Relaxed surfaces of CuInSeS (I212121)

Miller indices refer to the conventional cell with roughly a = 5.7 Å, b = 5.7 Å, c = 11.5 Å. A slab's termination, or an adsorbate's site, needn't be the most stable one. Unless it was free, the lattice is the bulk crystal's, which may come from another functional.

A (011) slab (6 Cu, 6 In, 6 S and 6 Se atoms), relaxed in r2SCAN with the first 10 atoms held:
24
Lattice="5.6536 0 0 2.8268 6.3696 0 0 0 29.1817" pbc="T T F"
Se 4.24 1.349 11.866
Cu 2.827 3.318 12.243
S 4.113 5.073 12.952
Cu 5.654 0.458 13.662
Se 1.413 2.427 14.038
In 5.654 4.449 14.842
S 7.194 6.331 15.488
In 2.827 1.844 16.135
Se 4.24 3.867 16.939
Cu 2.827 5.835 17.315
S 4.351 2.684 7.662
Cu 2.853 1.267 8.182
Se 4.101 6.191 8.945
Cu 3.004 3.815 8.96
In 5.561 1.953 9.677
S 7.1 3.804 10.491
In 5.6 5.755 11.046
S 1.307 1.211 18.029
Cu 5.629 2.929 18.745
Se 6.989 4.972 19.077
In 2.816 0.692 20.005
S 4.441 2.444 20.616
In 3.254 4.557 20.703
Se 1.451 0.012 22.058

A (012) slab (12 Cu, 12 In, 12 S and 12 Se atoms), relaxed in r2SCAN:
48
Lattice="5.6536 0 0 0 16.0778 0 0 0 24.6775" pbc="T T F"
Se 1.562 8.238 7.011
Se 1.353 15.95 7.145
S 1.474 4.125 7.197
S 1.33 12.146 7.186
In 0.342 6.249 7.84
Cu 0.483 10.18 7.755
In 0.338 2.087 7.893
Cu 0.308 13.952 7.941
Cu 2.7 4.185 9.134
Se 4.198 9.836 9.148
In 2.735 12.002 9.147
Cu 2.522 7.951 9.206
S 4.022 6.069 9.336
S 4.309 13.993 9.417
In 2.756 15.9 9.351
Se 4.043 2.138 9.529
Se 1.266 3.895 11.141
S 1.46 8.016 11.272
In 5.587 10.057 11.317
Cu 0.027 14.126 11.252
S 1.228 0 11.351
In 5.516 6.09 11.385
Se 1.441 12.151 11.447
Cu 5.543 1.857 11.483
Cu 2.717 8.116 13.194
Se 4.268 13.9 13.231
In 2.689 3.883 13.293
S 4.055 9.973 13.327
S 4.287 1.957 13.406
Cu 2.854 11.925 13.426
In 2.76 15.993 13.361
Se 4.093 6.078 13.537
Se 1.216 7.835 15.148
S 1.195 3.904 15.341
In 5.583 10.151 15.326
S 1.482 12.058 15.261
Se 1.372 0.137 15.529
Cu 5.349 2.022 15.471
Cu 5.527 5.788 15.544
In 5.562 14.048 15.531
Cu 3.135 12.099 16.737
In 3.168 3.724 16.838
In 3.165 7.886 16.785
Cu 3.309 15.87 16.923
S 4.301 5.848 17.481
Se 4.18 10.101 17.532
S 4.156 13.905 17.492
Se 4.389 1.735 17.666

A (110) slab (6 Cu, 6 In, 6 S and 6 Se atoms), relaxed in r2SCAN with the first 8 atoms held:
24
Lattice="6.9687 0 0 -2.3745 6.5517 0 0 0 24.5761" pbc="T T F"
S 4.008 0.747 11.171
In 4.063 3.261 11.261
Cu -0.493 6.456 11.261
S -0.561 4.17 11.35
Se 0.656 0.936 13.117
In 5.203 0.015 13.261
Cu 0.415 3.372 13.261
Se 2.788 3.975 13.405
S 4.244 0.904 7.097
S -0.613 4.017 7.237
Cu 4.444 2.979 7.788
In -0.159 6.387 7.761
Cu 4.924 0.202 9.126
Se 2.929 4.25 9.132
In 0.548 3.227 9.286
Se 0.421 0.658 9.406
S -0.753 3.986 15.139
S 4.057 0.943 15.296
In -0.631 6.479 15.275
Cu 3.997 3.264 15.493
Cu 3.065 6.377 16.607
In 0.987 3.156 16.69
Se 0.524 0.737 17.413
Se 3.078 4.227 17.501

A (101) slab (6 Cu, 6 In, 6 S and 6 Se atoms), relaxed in r2SCAN with the first 10 atoms held:
24
Lattice="5.6629 0 0 -2.8315 6.3676 0 0 0 28.9429" pbc="T T F"
S 0 0.618 11.641
Cu 1.416 5.288 12.236
Se 2.628 3.23 12.794
Cu 1.416 1.173 13.352
S 0 5.843 13.947
In -1.416 3.906 14.706
Se 0.204 1.975 15.327
In 4.247 0.045 15.948
S 2.831 4.475 16.707
Cu 1.416 2.778 17.302
Se 2.926 5.748 7.316
Cu 4.206 0.829 8.041
Cu 1.871 4.162 8.663
S 2.725 2.068 8.965
In 1.253 0.04 9.515
Se 0.155 4.56 10.251
In 4.278 2.562 10.905
Se 2.654 0.712 17.87
Cu -1.552 5.122 18.514
S -0.112 3.346 18.916
In 4.285 1.316 19.833
In 1.805 3.74 20.38
Se -2.54 5.883 20.596
S 2.808 1.989 21.649
